Relaxed structures: SiH3Br

Hydrostatic pressure was applied to SiH3Br. The atoms and the lattice relaxed at each pressure.

SiH3Br (Cmc21), at 1 GPa, relaxed in HSE06+D3 (VASP):
{"group": "Cmc2_1", "cell": {"a": 6.976, "b": 5.567, "c": 8.379}, "sites": [["Br", "4a", 0, 0.343, 0.6932], ["H", "4a", 0, 0.1677, 0.0764], ["H", "8b", 0.1751, 0.1133, 0.4044], ["Si", "4a", 0, 0.0685, 0.4978]]}

SiH3Br (Cmc21), at 1 GPa, relaxed in rVV10 (our DFT code):
{"group": "Cmc2_1", "cell": {"a": 6.729, "b": 5.462, "c": 8.421}, "sites": [["Br", "4a", 0, 0.348, 0.6956], ["H", "4a", 0, 0.1781, 0.0758], ["H", "8b", 0.1828, 0.1124, 0.4042], ["Si", "4a", 0, 0.0633, 0.4964]]}

SiH3Br (Cmc21), at 1 GPa, relaxed in r2SCAN+D3(BJ) (our DFT code):
{"group": "Cmc2_1", "cell": {"a": 6.758, "b": 5.479, "c": 8.423}, "sites": [["Br", "4a", 0, 0.346, 0.6935], ["H", "4a", 0, 0.1729, 0.075], ["H", "8b", 0.1806, 0.1142, 0.405], ["Si", "4a", 0, 0.0677, 0.4977]]}

SiH3Br (Cmc21), at 1 GPa, relaxed in LDA (SIESTA):
{"group": "Cmc2_1", "cell": {"a": 6.476, "b": 5.224, "c": 8.079}, "sites": [["Br", "4a", 0, 0.331, 0.704], ["H", "4a", 0, 0.2152, 0.08], ["H", "8b", 0.1956, 0.1055, 0.4008], ["Si", "4a", 0, 0.0374, 0.4908]]}

SiH3Br (Cmc21), at 2 GPa, relaxed in HSE06+D3 (VASP):
{"group": "Cmc2_1", "cell": {"a": 6.779, "b": 5.426, "c": 8.232}, "sites": [["Br", "4a", 0, 0.3464, 0.6962], ["H", "4a", 0, 0.1758, 0.0777], ["H", "8b", 0.1801, 0.1136, 0.4028], ["Si", "4a", 0, 0.0655, 0.4968]]}

SiH3Br (Cmc21), at 2 GPa, relaxed in rVV10 (our DFT code):
{"group": "Cmc2_1", "cell": {"a": 6.587, "b": 5.347, "c": 8.333}, "sites": [["Br", "4a", 0, 0.3515, 0.6978], ["H", "4a", 0, 0.1834, 0.0759], ["H", "8b", 0.1866, 0.1148, 0.4034], ["Si", "4a", 0, 0.0626, 0.4957]]}

SiH3Br (Cmc21), at 2 GPa, relaxed in r2SCAN+D3(BJ) (our DFT code):
{"group": "Cmc2_1", "cell": {"a": 6.571, "b": 5.339, "c": 8.363}, "sites": [["Br", "4a", 0, 0.3478, 0.6961], ["H", "4a", 0, 0.1812, 0.0737], ["H", "8b", 0.1856, 0.1169, 0.4047], ["Si", "4a", 0, 0.066, 0.497]]}

SiH3Br (Cmc21), at 2 GPa, relaxed in LDA (SIESTA):
{"group": "Cmc2_1", "cell": {"a": 6.268, "b": 5.096, "c": 8.207}, "sites": [["Br", "4a", 0, 0.3273, 0.7045], ["H", "4a", 0, 0.2269, 0.074], ["H", "8b", 0.2018, 0.1099, 0.4037], ["Si", "4a", 0, 0.0351, 0.4904]]}

SiH3Br (Cmc21), at 3 GPa, relaxed in HSE06+D3 (VASP):
{"group": "Cmc2_1", "cell": {"a": 6.635, "b": 5.323, "c": 8.126}, "sites": [["Br", "4a", 0, 0.348, 0.6982], ["H", "4a", 0, 0.1825, 0.0787], ["H", "8b", 0.1839, 0.1132, 0.4017], ["Si", "4a", 0, 0.0622, 0.496]]}

SiH3Br (Cmc21), at 3 GPa, relaxed in rVV10 (our DFT code):
{"group": "Cmc2_1", "cell": {"a": 6.459, "b": 5.238, "c": 8.325}, "sites": [["Br", "4a", 0, 0.3519, 0.6999], ["H", "4a", 0, 0.1897, 0.0737], ["H", "8b", 0.1901, 0.1188, 0.4038], ["Si", "4a", 0, 0.0623, 0.4951]]}

SiH3Br (Cmc21), at 3 GPa, relaxed in r2SCAN+D3(BJ) (our DFT code):
{"group": "Cmc2_1", "cell": {"a": 6.467, "b": 5.26, "c": 8.243}, "sites": [["Br", "4a", 0, 0.3507, 0.6977], ["H", "4a", 0, 0.1854, 0.0755], ["H", "8b", 0.1884, 0.1163, 0.4034], ["Si", "4a", 0, 0.0639, 0.4964]]}

SiH3Br (Cmc21), at 3 GPa, relaxed in LDA (SIESTA) (doubtful: it relaxed to a cell whose proportions differ from the given one's by over 8%):
{"group": "Cmc2_1", "cell": {"a": 6.146, "b": 5.012, "c": 8.227}, "sites": [["Br", "4a", 0, 0.3262, 0.7051], ["H", "4a", 0, 0.2337, 0.0721], ["H", "8b", 0.2057, 0.1119, 0.4047], ["Si", "4a", 0, 0.0329, 0.4898]]}

SiH3Br (Cmc21), at 4 GPa, relaxed in HSE06+D3 (VASP):
{"group": "Cmc2_1", "cell": {"a": 6.513, "b": 5.228, "c": 8.075}, "sites": [["Br", "4a", 0, 0.3479, 0.7002], ["H", "4a", 0, 0.1893, 0.078], ["H", "8b", 0.1873, 0.1147, 0.4014], ["Si", "4a", 0, 0.0597, 0.4951]]}

SiH3Br (Cmc21), at 4 GPa, relaxed in rVV10 (our DFT code):
{"group": "Cmc2_1", "cell": {"a": 6.406, "b": 5.205, "c": 8.168}, "sites": [["Br", "4a", 0, 0.3565, 0.7004], ["H", "4a", 0, 0.1899, 0.0779], ["H", "8b", 0.1915, 0.1167, 0.4017], ["Si", "4a", 0, 0.0606, 0.4946]]}

SiH3Br (Cmc21), at 4 GPa, relaxed in r2SCAN+D3(BJ) (our DFT code):
{"group": "Cmc2_1", "cell": {"a": 6.397, "b": 5.194, "c": 8.132}, "sites": [["Br", "4a", 0, 0.3536, 0.6993], ["H", "4a", 0, 0.1882, 0.0769], ["H", "8b", 0.1904, 0.1166, 0.4022], ["Si", "4a", 0, 0.0629, 0.4958]]}

SiH3Br (Cmc21), at 4 GPa, relaxed in LDA (GPAW) (doubtful: it relaxed to a cell whose proportions differ from the given one's by over 8%):
{"group": "Cmc2_1", "cell": {"a": 6.117, "b": 4.91, "c": 8.233}, "sites": [["Br", "4a", 0, 0.328, 0.7071], ["H", "4a", 0, 0.2325, 0.0679], ["H", "8b", 0.204, 0.1198, 0.4056], ["Si", "4a", 0, 0.0396, 0.4901]]}
